Relaxed surfaces of KFe2GeN (Cmcm)

Miller indices refer to the conventional cell with roughly a = 4.0 Å, b = 11.0 Å, c = 7.2 Å. A slab's termination, or an adsorbate's site, needn't be the most stable one. Unless it was free, the lattice is the bulk crystal's, which may come from another functional.

A (112) slab (16 Fe, 8 Ge, 8 K and 8 N atoms, net moment 1.3 μB), relaxed in r2SCAN:
40
Lattice="5.9437 0 0 2.9612 10.4206 0 0 0 24.7958" pbc="T T F"
K 3.03 9.718 7.73
K 5.77 4.95 7.851
Fe 1.731 2.289 8.099
Ge 3.027 0.312 8.306
N 5.991 2.12 8.418
N 4.401 7.332 8.43
Fe 5.858 8.283 8.694
Fe 2.901 6.576 8.871
Ge 2.895 4.147 9.146
Fe 4.433 2.065 9.237
Fe 6.066 9.863 10.504
Ge 7.537 7.797 10.568
K 1.297 2.03 11.041
N 5.938 4.486 11.009
Fe 1.574 5.263 11.001
Fe 4.381 3.726 11.101
N 4.469 9.706 11.124
K 4.651 6.915 11.261
Ge 4.331 1.28 11.711
Fe 2.854 9.579 11.809
Fe 7.542 6.855 12.986
Ge 3.104 4.732 13.085
K 5.745 9.519 13.535
Fe 3.053 2.287 13.695
N 5.927 6.727 13.672
Fe 5.861 0.75 13.795
N 1.497 1.526 13.787
K 6.137 3.982 13.755
Ge 2.859 8.636 14.228
Fe 4.33 6.57 14.292
Ge 4.54 1.866 15.65
Fe 3.002 3.948 15.558
Fe 7.495 9.857 15.925
Fe 4.538 8.15 16.102
N 1.444 3.893 16.378
N 5.995 9.102 16.365
Ge 4.408 5.7 16.49
Fe 5.704 3.724 16.696
K 1.665 1.062 16.945
K 7.366 6.715 17.066

A (111) slab (32 Fe, 16 Ge, 16 K and 16 N atoms), relaxed in r2SCAN with the first 28 atoms held:
80
Lattice="9.0613 0 0 -3.2202 10.3435 0 0 0 28.8913" pbc="T T F"
Fe 7.332 4.263 12.133
Fe 1.191 9.435 12.133
K 4.382 2.443 12.523
K -1.758 7.614 12.523
Fe -0.002 0.118 12.832
Fe 2.919 5.289 12.832
Ge 2.48 0.199 13.484
Ge 5.401 5.37 13.484
Ge 8.117 2.337 13.639
N 2.228 3.854 13.562
Ge 1.976 7.509 13.639
N 5.149 9.025 13.562
Fe 1.537 2.418 14.291
Fe 4.458 7.59 14.291
K 6.215 0.093 14.6
K 0.074 5.265 14.6
Fe 6.186 3.444 14.99
Fe 0.045 8.616 14.99
N 4.809 2.396 15.267
N -1.331 7.568 15.267
Fe 3.433 1.348 15.543
Fe 6.353 6.519 15.543
K 3.404 4.699 15.933
K -2.737 9.871 15.933
Fe 8.081 2.374 16.242
Fe 1.941 7.546 16.242
Ge 1.502 2.455 16.894
Ge 4.423 7.627 16.894
K 1.978 0.828 7.533
K 4.899 6 7.533
N 0.548 3.05 8.307
N 3.469 8.222 8.307
Fe 2 4.031 8.464
Fe 4.92 9.203 8.464
K 5.358 0.27 8.811
K -0.783 5.441 8.811
Fe 8.35 2.033 8.983
Fe 2.209 7.205 8.983
Fe 3.908 3.091 9.6
Fe -2.233 8.263 9.6
N 3.223 1.563 10.043
N 6.143 6.734 10.043
Ge 6.408 3.117 10.125
Ge 0.267 8.289 10.125
Ge 0.092 0.123 10.294
Ge 3.013 5.295 10.293
Fe 2.559 0.124 10.827
Fe 5.479 5.296 10.827
K 1.068 3.017 11.251
K 3.989 8.189 11.251
Fe 7.163 1.179 11.552
Fe 1.022 6.351 11.552
N 5.785 0.141 11.807
N -0.356 5.313 11.807
N 7.402 0.919 16.929
N 1.261 6.091 16.929
Ge 7.127 4.61 17.031
Ge 0.986 9.782 17.031
Fe 0.55 4.663 17.593
Fe 3.471 9.834 17.593
K 5.295 2.372 17.908
K -0.846 7.544 17.908
Fe 2.294 0.536 18.328
Fe 5.215 5.708 18.328
N 3.858 4.705 18.702
N -2.283 9.876 18.702
Fe 2.453 3.69 18.925
Fe 5.373 8.862 18.925
Fe 7.084 4.535 19.598
Fe 0.943 9.707 19.597
Ge 0.399 4.82 19.977
Ge 3.32 9.992 19.977
Ge 3.37 1.639 20.177
Ge 6.29 6.81 20.177
N 6.529 3.058 20.346
N 0.388 8.229 20.346
K -0.011 1.591 20.507
K 2.909 6.762 20.507
Fe 5.677 1.668 20.802
Fe -0.464 6.84 20.802
